Relaxed structures from a DFT study of an adlayer of PF3 on Si-terminated Mo5Si3(110)

They can include metastable forms and reference structures, such as a clean host or a free molecule. Learned potentials proposed many of the starting structures, and made any amorphous part.

A slab (F3Mo30PSi24), relaxed in rev-vdW-DF2 with the first 21 atoms held:
58
Lattice="10.0396 0 0 -0.743 10.012 0 0 0 22.5" pbc="T T F"
Si 9.141 0.834 6
Si 7.344 2.503 6
Si 5.547 4.172 6
Si 3.75 5.84 6
Si 1.953 7.509 6
Si 0.156 9.178 6
Mo 6.842 0.161 7.01
Mo 1.4 1.508 7.01
Mo 3.248 3.498 7.01
Mo 7.846 4.845 7.01
Mo -0.346 6.835 7.01
Mo 4.251 8.183 7.01
Si 4.121 0.834 7.129
Si 0.527 4.172 7.129
Si 6.973 7.509 7.129
Mo 8.93 2.409 8.058
Mo 5.758 2.597 8.058
Mo 5.335 5.746 8.058
Mo 2.164 5.935 8.058
Mo 1.741 9.083 8.058
Mo 8.61 9.272 8.058
Mo 5.005 0.015 9.424
Si 0.774 0.832 9.378
Si 7.468 0.829 9.379
Mo 3.237 1.652 9.447
Mo 1.411 3.349 9.449
Si 3.858 4.156 9.4
Si 7.218 4.172 9.375
Mo -0.356 4.992 9.417
Mo 7.85 6.686 9.432
Si 0.275 7.51 9.378
Si 3.626 7.507 9.377
Mo 6.086 8.323 9.432
Mo 8.942 2.427 10.731
Mo 5.73 2.595 10.722
Mo 5.328 5.741 10.725
Mo 2.162 5.91 10.724
Mo 1.76 9.099 10.733
Mo 8.588 9.252 10.717
Mo 6.83 0.153 11.736
Mo 1.36 1.466 11.738
Mo 7.873 4.853 11.725
Mo -0.352 6.821 11.732
Mo 4.26 8.21 11.731
Si 4.139 0.831 11.824
Si 0.512 4.191 11.808
Si 6.968 7.504 11.84
Mo 3.244 3.495 11.983
Si 7.329 2.49 12.739
Si 1.942 7.494 12.741
Si 9.132 0.825 12.765
Si 5.606 4.183 12.754
Si 3.757 5.893 12.766
Si 0.141 9.159 12.757
P 2.738 3.123 14.252
F 2.4 1.679 14.823
F 1.512 3.883 14.909
F 3.801 3.488 15.373

A slab (F3Mo30PSi24), relaxed in rev-vdW-DF2 with the first 21 atoms held:
58
Lattice="10.0396 0 0 -0.743 10.012 0 0 0 22.5" pbc="T T F"
Si 9.141 0.834 6
Si 7.344 2.503 6
Si 5.547 4.172 6
Si 3.75 5.84 6
Si 1.953 7.509 6
Si 0.156 9.178 6
Mo 6.842 0.161 7.01
Mo 1.4 1.508 7.01
Mo 3.248 3.498 7.01
Mo 7.846 4.845 7.01
Mo -0.346 6.835 7.01
Mo 4.251 8.183 7.01
Si 4.121 0.834 7.129
Si 0.527 4.172 7.129
Si 6.973 7.509 7.129
Mo 8.93 2.409 8.058
Mo 5.758 2.597 8.058
Mo 5.335 5.746 8.058
Mo 2.164 5.935 8.058
Mo 1.741 9.083 8.058
Mo 8.61 9.272 8.058
Mo 5.002 0.013 9.446
Si 0.773 0.835 9.377
Si 7.453 0.818 9.401
Mo 3.239 1.655 9.423
Mo 1.405 3.348 9.432
Si 3.868 4.172 9.379
Si 7.221 4.17 9.375
Mo -0.358 4.986 9.432
Mo 7.856 6.69 9.417
Si 0.281 7.504 9.379
Si 3.624 7.507 9.378
Mo 6.087 8.329 9.447
Mo 8.925 2.401 10.726
Mo 5.758 2.568 10.722
Mo 5.353 5.76 10.73
Mo 2.146 5.913 10.72
Mo 1.755 9.104 10.732
Mo 8.583 9.269 10.725
Mo 1.427 1.519 11.731
Mo 3.242 3.487 11.736
Mo 7.853 4.874 11.726
Mo -0.359 6.83 11.733
Mo 4.215 8.143 11.737
Si 4.113 0.854 11.821
Si 0.523 4.168 11.84
Si 6.994 7.495 11.807
Mo 6.838 0.156 11.988
Si 5.536 4.157 12.739
Si 0.142 9.167 12.741
Si 9.193 0.843 12.766
Si 7.35 2.562 12.755
Si 3.745 5.834 12.764
Si 1.939 7.498 12.757
P 5.74 9.657 14.261
F 6.441 8.386 14.897
F 4.287 9.404 14.851
F 6.93 0.673 15.386

A slab (F3Mo30PSi24), relaxed in rev-vdW-DF2 with the first 21 atoms held:
58
Lattice="10.0396 0 0 -0.743 10.012 0 0 0 22.5" pbc="T T F"
Si 9.141 0.834 6
Si 7.344 2.503 6
Si 5.547 4.172 6
Si 3.75 5.84 6
Si 1.953 7.509 6
Si 0.156 9.178 6
Mo 6.842 0.161 7.01
Mo 1.4 1.508 7.01
Mo 3.248 3.498 7.01
Mo 7.846 4.845 7.01
Mo -0.346 6.835 7.01
Mo 4.251 8.183 7.01
Si 4.121 0.834 7.129
Si 0.527 4.172 7.129
Si 6.973 7.509 7.129
Mo 8.93 2.409 8.058
Mo 5.758 2.597 8.058
Mo 5.335 5.746 8.058
Mo 2.164 5.935 8.058
Mo 1.741 9.083 8.058
Mo 8.61 9.272 8.058
Mo 5.005 0.012 9.449
Si 0.773 0.834 9.375
Si 7.452 0.819 9.4
Mo 3.238 1.655 9.417
Mo 1.404 3.348 9.432
Si 3.869 4.173 9.378
Si 7.22 4.17 9.377
Mo -0.36 4.986 9.432
Mo 7.856 6.69 9.424
Si 0.28 7.504 9.379
Si 3.625 7.507 9.378
Mo 6.088 8.326 9.447
Mo 8.922 2.403 10.725
Mo 5.757 2.572 10.724
Mo 5.354 5.762 10.733
Mo 2.143 5.915 10.717
Mo 1.754 9.101 10.731
Mo 8.581 9.27 10.722
Mo 1.428 1.516 11.725
Mo 3.243 3.483 11.732
Mo 7.854 4.872 11.731
Mo -0.358 6.827 11.736
Mo 4.212 8.141 11.738
Si 4.106 0.854 11.808
Si 0.523 4.167 11.84
Si 6.991 7.505 11.823
Mo 6.838 0.158 11.983
Si 5.536 4.156 12.741
Si 0.141 9.165 12.739
Si 9.2 0.845 12.754
Si 7.351 2.556 12.766
Si 3.736 5.822 12.757
Si 1.944 7.5 12.765
P 5.59 9.797 14.252
F 5.26 8.351 14.824
F 5.103 0.538 14.909
F 7.393 0.155 15.373

A slab (F3Mo30PSi24), relaxed in rev-vdW-DF2 with the first 21 atoms held:
58
Lattice="10.0396 0 0 -0.743 10.012 0 0 0 22.5" pbc="T T F"
Si 9.141 0.834 6
Si 7.344 2.503 6
Si 5.547 4.172 6
Si 3.75 5.84 6
Si 1.953 7.509 6
Si 0.156 9.178 6
Mo 6.842 0.161 7.01
Mo 1.4 1.508 7.01
Mo 3.248 3.498 7.01
Mo 7.846 4.845 7.01
Mo -0.346 6.835 7.01
Mo 4.251 8.183 7.01
Si 4.121 0.834 7.129
Si 0.527 4.172 7.129
Si 6.973 7.509 7.129
Mo 8.93 2.409 8.058
Mo 5.758 2.597 8.058
Mo 5.335 5.746 8.058
Mo 2.164 5.935 8.058
Mo 1.741 9.083 8.058
Mo 8.61 9.272 8.058
Mo 5.004 0.012 9.445
Si 0.772 0.835 9.376
Si 7.452 0.818 9.402
Mo 3.239 1.655 9.418
Mo 1.404 3.349 9.432
Si 3.868 4.173 9.379
Si 7.221 4.17 9.377
Mo -0.359 4.986 9.432
Mo 7.856 6.69 9.42
Si 0.28 7.503 9.379
Si 3.624 7.507 9.378
Mo 6.087 8.327 9.445
Mo 8.923 2.403 10.727
Mo 5.758 2.57 10.724
Mo 5.355 5.761 10.731
Mo 2.145 5.915 10.72
Mo 1.754 9.103 10.731
Mo 8.581 9.27 10.723
Mo 1.427 1.519 11.727
Mo 3.244 3.487 11.735
Mo 7.855 4.872 11.729
Mo -0.356 6.83 11.736
Mo 4.215 8.145 11.736
Si 4.107 0.856 11.809
Si 0.524 4.168 11.84
Si 6.995 7.499 11.814
Mo 6.836 0.153 11.993
Si 5.537 4.158 12.741
Si 0.142 9.167 12.74
Si 9.196 0.842 12.758
Si 7.347 2.556 12.763
Si 3.744 5.83 12.759
Si 1.945 7.504 12.762
P 5.648 9.721 14.266
F 4.97 0.038 14.886
F 5.808 8.262 14.869
F 7.236 0.439 15.395

A slab (F6Mo30P2Si24), relaxed in rev-vdW-DF2 with the first 21 atoms held:
62
Lattice="10.0396 0 0 -0.743 10.012 0 0 0 22.5" pbc="T T F"
Si 9.141 0.834 6
Si 7.344 2.503 6
Si 5.547 4.172 6
Si 3.75 5.84 6
Si 1.953 7.509 6
Si 0.156 9.178 6
Mo 6.842 0.161 7.01
Mo 1.4 1.508 7.01
Mo 3.248 3.498 7.01
Mo 7.846 4.845 7.01
Mo -0.346 6.835 7.01
Mo 4.251 8.183 7.01
Si 4.121 0.834 7.129
Si 0.527 4.172 7.129
Si 6.973 7.509 7.129
Mo 8.93 2.409 8.058
Mo 5.758 2.597 8.058
Mo 5.335 5.746 8.058
Mo 2.164 5.935 8.058
Mo 1.741 9.083 8.058
Mo 8.61 9.272 8.058
Mo 5.007 0.013 9.43
Si 0.77 0.832 9.38
Si 7.455 0.816 9.399
Mo 3.235 1.658 9.434
Mo 1.406 3.346 9.445
Si 3.859 4.154 9.402
Si 7.218 4.171 9.374
Mo -0.359 4.99 9.418
Mo 7.855 6.685 9.415
Si 0.278 7.508 9.378
Si 3.624 7.505 9.378
Mo 6.084 8.326 9.45
Mo 8.923 2.409 10.729
Mo 5.752 2.589 10.727
Mo 5.336 5.736 10.731
Mo 2.162 5.902 10.72
Mo 1.759 9.101 10.74
Mo 8.586 9.266 10.724
Mo 1.394 1.475 11.733
Mo 7.875 4.88 11.722
Mo -0.358 6.827 11.728
Mo 4.217 8.17 11.73
Si 4.141 0.841 11.779
Si 0.512 4.19 11.806
Si 6.992 7.49 11.797
Mo 6.832 0.158 11.98
Mo 3.242 3.482 11.991
Si 7.347 2.555 12.744
Si 1.928 7.48 12.748
Si 9.185 0.845 12.765
Si 5.589 4.173 12.753
Si 3.749 5.889 12.764
Si 0.141 9.163 12.756
P 5.768 9.617 14.246
P 2.862 2.998 14.266
F 4.396 9.029 14.791
F 3.412 1.644 14.884
F 1.399 2.925 14.874
F 6.716 8.543 14.921
F 6.662 0.722 15.361
F 3.452 3.95 15.391

A slab (F6Mo30P2Si24), relaxed in rev-vdW-DF2 with the first 21 atoms held:
62
Lattice="10.0396 0 0 -0.743 10.012 0 0 0 22.5" pbc="T T F"
Si 9.141 0.834 6
Si 7.344 2.503 6
Si 5.547 4.172 6
Si 3.75 5.84 6
Si 1.953 7.509 6
Si 0.156 9.178 6
Mo 6.842 0.161 7.01
Mo 1.4 1.508 7.01
Mo 3.248 3.498 7.01
Mo 7.846 4.845 7.01
Mo -0.346 6.835 7.01
Mo 4.251 8.183 7.01
Si 4.121 0.834 7.129
Si 0.527 4.172 7.129
Si 6.973 7.509 7.129
Mo 8.93 2.409 8.058
Mo 5.758 2.597 8.058
Mo 5.335 5.746 8.058
Mo 2.164 5.935 8.058
Mo 1.741 9.083 8.058
Mo 8.61 9.272 8.058
Mo 5.009 0.012 9.436
Si 0.771 0.832 9.377
Si 7.452 0.819 9.4
Mo 3.236 1.657 9.429
Mo 1.408 3.346 9.449
Si 3.857 4.157 9.4
Si 7.219 4.17 9.375
Mo -0.361 4.991 9.414
Mo 7.854 6.686 9.421
Si 0.278 7.508 9.378
Si 3.624 7.504 9.38
Mo 6.085 8.324 9.447
Mo 8.919 2.409 10.729
Mo 5.75 2.593 10.728
Mo 5.335 5.74 10.73
Mo 2.159 5.909 10.723
Mo 1.758 9.101 10.739
Mo 8.579 9.268 10.72
Mo 1.392 1.473 11.727
Mo 7.878 4.876 11.723
Mo -0.354 6.823 11.728
Mo 4.218 8.173 11.734
Si 4.126 0.853 11.78
Si 0.506 4.189 11.795
Si 6.99 7.499 11.812
Mo 6.831 0.156 11.983
Mo 3.245 3.485 11.981
Si 5.597 4.177 12.745
Si 0.13 9.152 12.747
Si 9.195 0.843 12.759
Si 7.346 2.546 12.755
Si 3.752 5.881 12.763
Si 1.938 7.49 12.757
P 2.715 3.133 14.25
P 5.604 9.794 14.257
F 2.303 1.706 14.813
F 5.304 8.347 14.84
F 5.104 0.518 14.912
F 1.521 3.948 14.899
F 7.403 0.181 15.372
F 3.788 3.448 15.372

A slab (F6Mo30P2Si24), relaxed in rev-vdW-DF2 with the first 21 atoms held:
62
Lattice="10.0396 0 0 -0.743 10.012 0 0 0 22.5" pbc="T T F"
Si 9.141 0.834 6
Si 7.344 2.503 6
Si 5.547 4.172 6
Si 3.75 5.84 6
Si 1.953 7.509 6
Si 0.156 9.178 6
Mo 6.842 0.161 7.01
Mo 1.4 1.508 7.01
Mo 3.248 3.498 7.01
Mo 7.846 4.845 7.01
Mo -0.346 6.835 7.01
Mo 4.251 8.183 7.01
Si 4.121 0.834 7.129
Si 0.527 4.172 7.129
Si 6.973 7.509 7.129
Mo 8.93 2.409 8.058
Mo 5.758 2.597 8.058
Mo 5.335 5.746 8.058
Mo 2.164 5.935 8.058
Mo 1.741 9.083 8.058
Mo 8.61 9.272 8.058
Mo 5.002 0.008 9.448
Si 0.774 0.833 9.373
Si 7.451 0.819 9.401
Mo 3.235 1.653 9.414
Mo 1.409 3.348 9.414
Si 3.873 4.171 9.377
Si 7.217 4.167 9.379
Mo -0.362 4.989 9.447
Mo 7.858 6.687 9.433
Si 0.265 7.492 9.402
Si 3.622 7.506 9.379
Mo 6.087 8.331 9.433
Mo 8.928 2.401 10.729
Mo 5.756 2.57 10.724
Mo 5.354 5.766 10.742
Mo 2.135 5.93 10.723
Mo 1.733 9.082 10.73
Mo 8.602 9.264 10.726
Mo 1.431 1.541 11.718
Mo 3.239 3.488 11.725
Mo 7.814 4.834 11.732
Mo 4.24 8.15 11.732
Si 4.101 0.853 11.796
Si 0.548 4.153 11.796
Si 6.986 7.526 11.788
Mo 6.84 0.15 11.986
Mo -0.359 6.831 11.989
Si 9.192 0.841 12.743
Si 0.156 9.227 12.745
Si 7.351 2.552 12.773
Si 5.527 4.15 12.751
Si 3.727 5.817 12.75
Si 2 7.516 12.773
P 9.317 6.316 14.259
P 5.597 9.775 14.255
F 7.859 6.085 14.843
F 5.321 8.318 14.822
F 5.086 0.475 14.91
F -0.04 5.035 14.895
F 7.388 0.17 15.375
F -0.265 7.337 15.385

A slab (F6Mo30P2Si24), relaxed in rev-vdW-DF2 with the first 21 atoms held:
62
Lattice="10.0396 0 0 -0.743 10.012 0 0 0 22.5" pbc="T T F"
Si 9.141 0.834 6
Si 7.344 2.503 6
Si 5.547 4.172 6
Si 3.75 5.84 6
Si 1.953 7.509 6
Si 0.156 9.178 6
Mo 6.842 0.161 7.01
Mo 1.4 1.508 7.01
Mo 3.248 3.498 7.01
Mo 7.846 4.845 7.01
Mo -0.346 6.835 7.01
Mo 4.251 8.183 7.01
Si 4.121 0.834 7.129
Si 0.527 4.172 7.129
Si 6.973 7.509 7.129
Mo 8.93 2.409 8.058
Mo 5.758 2.597 8.058
Mo 5.335 5.746 8.058
Mo 2.164 5.935 8.058
Mo 1.741 9.083 8.058
Mo 8.61 9.272 8.058
Mo 5.003 0.011 9.415
Si 0.772 0.83 9.379
Si 7.467 0.834 9.377
Mo 3.232 1.652 9.449
Mo 1.412 3.35 9.434
Si 3.86 4.154 9.4
Si 7.216 4.168 9.379
Mo -0.359 4.994 9.434
Mo 7.853 6.683 9.447
Si 0.263 7.493 9.402
Si 3.624 7.508 9.373
Mo 6.086 8.328 9.415
Mo 8.948 2.428 10.742
Mo 5.732 2.593 10.724
Mo 5.328 5.745 10.729
Mo 2.156 5.927 10.726
Mo 1.74 9.075 10.73
Mo 8.607 9.242 10.723
Mo 6.832 0.151 11.725
Mo 1.368 1.494 11.733
Mo 7.836 4.813 11.732
Mo 4.282 8.217 11.718
Si 4.141 0.816 11.797
Si 0.543 4.185 11.788
Si 6.952 7.528 11.796
Mo 3.238 3.496 11.983
Mo -0.35 6.82 11.99
Si 9.118 0.807 12.75
Si 3.753 5.892 12.743
Si 2.001 7.513 12.745
Si 7.324 2.482 12.752
Si 5.595 4.183 12.773
Si 0.157 9.224 12.773
P 2.893 2.963 14.251
P 9.215 6.413 14.261
F 1.48 2.491 14.805
F 9.13 4.939 14.846
F 3.76 1.821 14.922
F 7.876 6.968 14.9
F 3.137 4.064 15.366
F 0.15 6.969 15.385

A slab (F9Mo30P3Si24), relaxed in rev-vdW-DF2 with the first 21 atoms held:
66
Lattice="10.0396 0 0 -0.743 10.012 0 0 0 22.5" pbc="T T F"
Si 9.141 0.834 6
Si 7.344 2.503 6
Si 5.547 4.172 6
Si 3.75 5.84 6
Si 1.953 7.509 6
Si 0.156 9.178 6
Mo 6.842 0.161 7.01
Mo 1.4 1.508 7.01
Mo 3.248 3.498 7.01
Mo 7.846 4.845 7.01
Mo -0.346 6.835 7.01
Mo 4.251 8.183 7.01
Si 4.121 0.834 7.129
Si 0.527 4.172 7.129
Si 6.973 7.509 7.129
Mo 8.93 2.409 8.058
Mo 5.758 2.597 8.058
Mo 5.335 5.746 8.058
Mo 2.164 5.935 8.058
Mo 1.741 9.083 8.058
Mo 8.61 9.272 8.058
Mo 5.007 0.01 9.435
Si 0.773 0.831 9.379
Si 7.453 0.821 9.399
Mo 3.233 1.656 9.425
Mo 1.413 3.348 9.435
Si 3.858 4.159 9.399
Si 7.218 4.168 9.379
Mo -0.361 4.993 9.425
Mo 7.859 6.685 9.435
Si 0.264 7.496 9.399
Si 3.624 7.505 9.379
Mo 6.085 8.331 9.425
Mo 8.928 2.41 10.734
Mo 5.747 2.593 10.727
Mo 5.334 5.747 10.734
Mo 2.152 5.93 10.727
Mo 1.74 9.084 10.734
Mo 8.598 9.267 10.726
Mo 1.398 1.505 11.727
Mo 7.843 4.843 11.728
Mo 4.249 8.18 11.727
Si 4.121 0.851 11.764
Si 0.527 4.189 11.764
Si 6.972 7.526 11.764
Mo 6.832 0.149 11.974
Mo 3.237 3.487 11.974
Mo -0.356 6.824 11.974
Si 9.188 0.837 12.751
Si 7.34 2.536 12.75
Si 5.594 4.174 12.751
Si 3.746 5.874 12.75
Si 2 7.512 12.751
Si 0.152 9.211 12.75
P 2.714 3.143 14.245
P 9.159 6.481 14.245
P 5.565 9.818 14.245
F 2.272 1.726 14.811
F 8.718 5.064 14.811
F 5.125 8.401 14.811
F 5.127 0.643 14.892
F 1.533 3.981 14.892
F 7.978 7.319 14.891
F 7.386 0.107 15.366
F 3.792 3.443 15.366
F 0.198 6.781 15.366

A slab (F9Mo30P3Si24), relaxed in rev-vdW-DF2 with the first 21 atoms held:
66
Lattice="10.0396 0 0 -0.743 10.012 0 0 0 22.5" pbc="T T F"
Si 9.141 0.834 6
Si 7.344 2.503 6
Si 5.547 4.172 6
Si 3.75 5.84 6
Si 1.953 7.509 6
Si 0.156 9.178 6
Mo 6.842 0.161 7.01
Mo 1.4 1.508 7.01
Mo 3.248 3.498 7.01
Mo 7.846 4.845 7.01
Mo -0.346 6.835 7.01
Mo 4.251 8.183 7.01
Si 4.121 0.834 7.129
Si 0.527 4.172 7.129
Si 6.973 7.509 7.129
Mo 8.93 2.409 8.058
Mo 5.758 2.597 8.058
Mo 5.335 5.746 8.058
Mo 2.164 5.935 8.058
Mo 1.741 9.083 8.058
Mo 8.61 9.272 8.058
Mo 5.008 0.01 9.435
Si 0.773 0.831 9.379
Si 7.453 0.821 9.399
Mo 3.234 1.656 9.426
Mo 1.414 3.348 9.434
Si 3.859 4.159 9.399
Si 7.218 4.168 9.38
Mo -0.361 4.993 9.426
Mo 7.859 6.685 9.434
Si 0.264 7.496 9.399
Si 3.624 7.505 9.379
Mo 6.085 8.331 9.426
Mo 8.928 2.41 10.733
Mo 5.748 2.592 10.728
Mo 5.334 5.747 10.733
Mo 2.154 5.929 10.728
Mo 1.74 9.084 10.733
Mo 8.599 9.267 10.728
Mo 1.399 1.505 11.728
Mo 7.845 4.843 11.728
Mo 4.251 8.179 11.727
Si 4.121 0.85 11.764
Si 0.528 4.187 11.764
Si 6.973 7.525 11.764
Mo 6.833 0.148 11.977
Mo 3.239 3.486 11.977
Mo -0.356 6.823 11.977
Si 9.189 0.838 12.751
Si 7.341 2.537 12.751
Si 5.595 4.176 12.751
Si 3.747 5.874 12.751
Si 2.001 7.513 12.751
Si 0.153 9.212 12.751
P 5.574 9.812 14.25
P 2.723 3.139 14.25
P 9.171 6.478 14.252
F 2.293 1.721 14.819
F 8.758 5.058 14.825
F 5.15 8.393 14.82
F 5.13 0.627 14.899
F 1.542 3.972 14.901
F 7.98 7.3 14.899
F 7.396 0.113 15.367
F 3.805 3.445 15.367
F 0.209 6.801 15.369

A slab (F9Mo30P3Si24), relaxed in rev-vdW-DF2 with the first 21 atoms held:
66
Lattice="10.0396 0 0 -0.743 10.012 0 0 0 22.5" pbc="T T F"
Si 9.141 0.834 6
Si 7.344 2.503 6
Si 5.547 4.172 6
Si 3.75 5.84 6
Si 1.953 7.509 6
Si 0.156 9.178 6
Mo 6.842 0.161 7.01
Mo 1.4 1.508 7.01
Mo 3.248 3.498 7.01
Mo 7.846 4.845 7.01
Mo -0.346 6.835 7.01
Mo 4.251 8.183 7.01
Si 4.121 0.834 7.129
Si 0.527 4.172 7.129
Si 6.973 7.509 7.129
Mo 8.93 2.409 8.058
Mo 5.758 2.597 8.058
Mo 5.335 5.746 8.058
Mo 2.164 5.935 8.058
Mo 1.741 9.083 8.058
Mo 8.61 9.272 8.058
Mo 5.006 0.007 9.427
Si 0.767 0.836 9.376
Si 7.472 0.835 9.374
Mo 3.229 1.653 9.439
Mo 1.42 3.352 9.43
Si 3.861 4.153 9.401
Si 7.222 4.165 9.377
Mo -0.354 5.003 9.442
Mo 7.854 6.68 9.434
Si 0.263 7.495 9.395
Si 3.642 7.522 9.395
Mo 6.082 8.33 9.439
Mo 8.954 2.434 10.734
Mo 5.734 2.586 10.727
Mo 5.314 5.741 10.732
Mo 2.187 5.947 10.726
Mo 1.749 9.056 10.724
Mo 8.61 9.248 10.728
Mo 6.873 0.191 11.723
Mo 1.372 1.494 11.723
Mo 7.829 4.816 11.727
Si 4.123 0.814 11.772
Si 0.548 4.189 11.78
Si 6.979 7.499 11.777
Mo 3.23 3.46 11.994
Mo -0.375 6.825 11.972
Mo 4.293 8.222 11.987
Si 1.949 7.512 12.746
Si 9.126 0.824 12.76
Si 7.338 2.498 12.759
Si 5.585 4.173 12.764
Si 3.74 5.841 12.757
Si 0.177 9.24 12.758
P 9.355 6.298 14.248
P 2.875 2.913 14.263
P 4.828 8.559 14.262
F 1.428 2.631 14.845
F 8.121 5.447 14.773
F 5.326 9.953 14.831
F 3.59 1.639 14.876
F 5.968 7.672 14.915
F 0.435 5.469 15.002
F 9.219 7.466 15.307
F 3.314 3.928 15.399
F 3.727 8.311 15.373

A slab (F9Mo30P3Si24), relaxed in rev-vdW-DF2 with the first 21 atoms held:
66
Lattice="10.0396 0 0 -0.743 10.012 0 0 0 22.5" pbc="T T F"
Si 9.141 0.834 6
Si 7.344 2.503 6
Si 5.547 4.172 6
Si 3.75 5.84 6
Si 1.953 7.509 6
Si 0.156 9.178 6
Mo 6.842 0.161 7.01
Mo 1.4 1.508 7.01
Mo 3.248 3.498 7.01
Mo 7.846 4.845 7.01
Mo -0.346 6.835 7.01
Mo 4.251 8.183 7.01
Si 4.121 0.834 7.129
Si 0.527 4.172 7.129
Si 6.973 7.509 7.129
Mo 8.93 2.409 8.058
Mo 5.758 2.597 8.058
Mo 5.335 5.746 8.058
Mo 2.164 5.935 8.058
Mo 1.741 9.083 8.058
Mo 8.61 9.272 8.058
Mo 5.014 0.015 9.43
Si 0.777 0.827 9.377
Si 7.456 0.816 9.4
Mo 3.24 1.666 9.441
Mo 1.408 3.343 9.433
Si 3.858 4.157 9.395
Si 7.236 4.184 9.395
Mo -0.364 4.993 9.439
Mo 7.858 6.682 9.427
Si 0.283 7.51 9.374
Si 3.619 7.511 9.376
Mo 6.08 8.327 9.439
Mo 8.909 2.404 10.731
Mo 5.781 2.61 10.726
Mo 5.343 5.718 10.724
Mo 2.164 5.91 10.728
Mo 1.766 9.109 10.734
Mo 8.586 9.261 10.727
Mo 1.384 1.479 11.727
Mo -0.316 6.867 11.723
Mo 4.223 8.169 11.723
Si 4.143 0.85 11.78
Si 0.533 4.162 11.777
Si 6.974 7.489 11.773
Mo 6.825 0.124 11.993
Mo 3.219 3.487 11.974
Mo 7.887 4.886 11.987
Si 5.543 4.175 12.748
Si 9.179 0.837 12.764
Si 7.334 2.505 12.756
Si 3.77 5.903 12.759
Si 1.937 7.498 12.76
Si 0.151 9.174 12.759
P 2.916 2.953 14.249
P 8.423 5.224 14.262
P 5.734 9.589 14.262
F 1.656 2.147 14.782
F 8.923 6.617 14.829
F 4.296 9.254 14.839
F 9.561 4.335 14.915
F 6.493 8.344 14.883
F 4.012 2.073 14.981
F 2.84 4.114 15.322
F 6.872 0.613 15.395
F 7.321 4.978 15.373

A slab (F12Mo30P4Si24), relaxed in rev-vdW-DF2 with the first 21 atoms held:
70
Lattice="10.0396 0 0 -0.743 10.012 0 0 0 22.5" pbc="T T F"
Si 9.141 0.834 6
Si 7.344 2.503 6
Si 5.547 4.172 6
Si 3.75 5.84 6
Si 1.953 7.509 6
Si 0.156 9.178 6
Mo 6.842 0.161 7.01
Mo 1.4 1.508 7.01
Mo 3.248 3.498 7.01
Mo 7.846 4.845 7.01
Mo -0.346 6.835 7.01
Mo 4.251 8.183 7.01
Si 4.121 0.834 7.129
Si 0.527 4.172 7.129
Si 6.973 7.509 7.129
Mo 8.93 2.409 8.058
Mo 5.758 2.597 8.058
Mo 5.335 5.746 8.058
Mo 2.164 5.935 8.058
Mo 1.741 9.083 8.058
Mo 8.61 9.272 8.058
Mo 5.012 0.011 9.42
Si 0.743 0.844 9.377
Si 7.49 0.852 9.375
Mo 3.229 1.649 9.448
Mo 1.412 3.35 9.438
Si 3.859 4.157 9.396
Si 7.236 4.151 9.374
Mo -0.351 4.997 9.444
Mo 7.854 6.681 9.443
Si 0.262 7.501 9.395
Si 3.639 7.523 9.402
Mo 6.085 8.335 9.42
Mo 5.731 2.602 10.717
Mo 5.317 5.759 10.731
Mo 2.183 5.948 10.741
Mo 1.759 9.065 10.732
Mo 8.612 9.247 10.747
Mo 8.94 2.419 10.817
Mo 6.873 0.177 11.705
Mo 1.403 1.489 11.704
Mo 7.835 4.825 11.71
Si 4.142 0.822 11.783
Si 0.542 4.174 11.796
Si 6.97 7.513 11.779
Mo -0.376 6.816 11.949
Mo 3.242 3.464 11.954
Mo 4.301 8.232 12.002
Si 5.593 4.227 12.74
Si 0.207 9.221 12.748
Si 9.147 0.782 12.844
Si 7.27 2.476 12.809
Si 3.751 5.842 12.775
Si 1.952 7.514 12.766
P 9.237 6.454 14.248
P 3.028 2.919 14.251
P 4.745 8.617 14.288
F 2.261 1.621 14.748
F 8.013 5.581 14.759
F 5.452 0.06 14.914
P 8.369 2.026 14.882
F 6.122 8.145 14.906
F 4.334 2.678 15.114
F 0.301 5.754 15.13
F 2.335 3.944 15.226
F 8.974 7.694 15.196
F 9.702 2.75 15.34
F 3.821 7.952 15.394
F 8.318 0.735 15.801
F 7.414 2.868 15.854

A slab (F12Mo30P4Si24), relaxed in rev-vdW-DF2 with the first 21 atoms held:
70
Lattice="10.0396 0 0 -0.743 10.012 0 0 0 22.5" pbc="T T F"
Si 9.141 0.834 6
Si 7.344 2.503 6
Si 5.547 4.172 6
Si 3.75 5.84 6
Si 1.953 7.509 6
Si 0.156 9.178 6
Mo 6.842 0.161 7.01
Mo 1.4 1.508 7.01
Mo 3.248 3.498 7.01
Mo 7.846 4.845 7.01
Mo -0.346 6.835 7.01
Mo 4.251 8.183 7.01
Si 4.121 0.834 7.129
Si 0.527 4.172 7.129
Si 6.973 7.509 7.129
Mo 8.93 2.409 8.058
Mo 5.758 2.597 8.058
Mo 5.335 5.746 8.058
Mo 2.164 5.935 8.058
Mo 1.741 9.083 8.058
Mo 8.61 9.272 8.058
Mo 5 0.004 9.447
Si 0.788 0.849 9.402
Si 7.455 0.818 9.396
Mo 3.234 1.662 9.42
Mo 1.417 3.347 9.419
Si 3.889 4.196 9.375
Si 7.199 4.185 9.374
Mo -0.364 4.989 9.444
Mo 7.86 6.694 9.444
Si 0.273 7.491 9.395
Si 3.638 7.478 9.377
Mo 6.088 8.33 9.439
Mo 8.944 2.391 10.731
Mo 5.765 2.57 10.718
Mo 2.14 5.935 10.747
Mo 1.723 9.099 10.731
Mo 8.622 9.292 10.741
Mo 5.346 5.757 10.817
Mo 3.261 3.529 11.705
Mo 7.827 4.833 11.71
Mo 4.233 8.184 11.704
Si 4.108 0.854 11.782
Si 0.532 4.168 11.78
Si 6.974 7.523 11.797
Mo -0.363 6.803 11.949
Mo 6.808 0.152 11.954
Mo 1.446 1.559 12.001
Si 7.396 2.553 12.74
Si 1.993 7.564 12.748
Si 9.143 0.836 12.776
Si 5.525 4.095 12.809
Si 3.697 5.842 12.845
Si 0.16 9.176 12.764
P 9.359 6.343 14.248
P 1.808 2.015 14.289
P 5.547 9.903 14.252
F 8.559 5.069 14.757
F 4.294 9.064 14.75
F 3.265 2.077 14.909
F 1.242 3.351 14.918
P 4.996 5.152 14.883
F 5.985 1.174 15.129
F 8.608 7.4 15.147
F 0.581 6.141 15.182
F 6.614 9.258 15.213
F 5.602 6.54 15.348
F 1.215 1.039 15.391
F 3.712 4.984 15.796
F 5.917 4.27 15.853
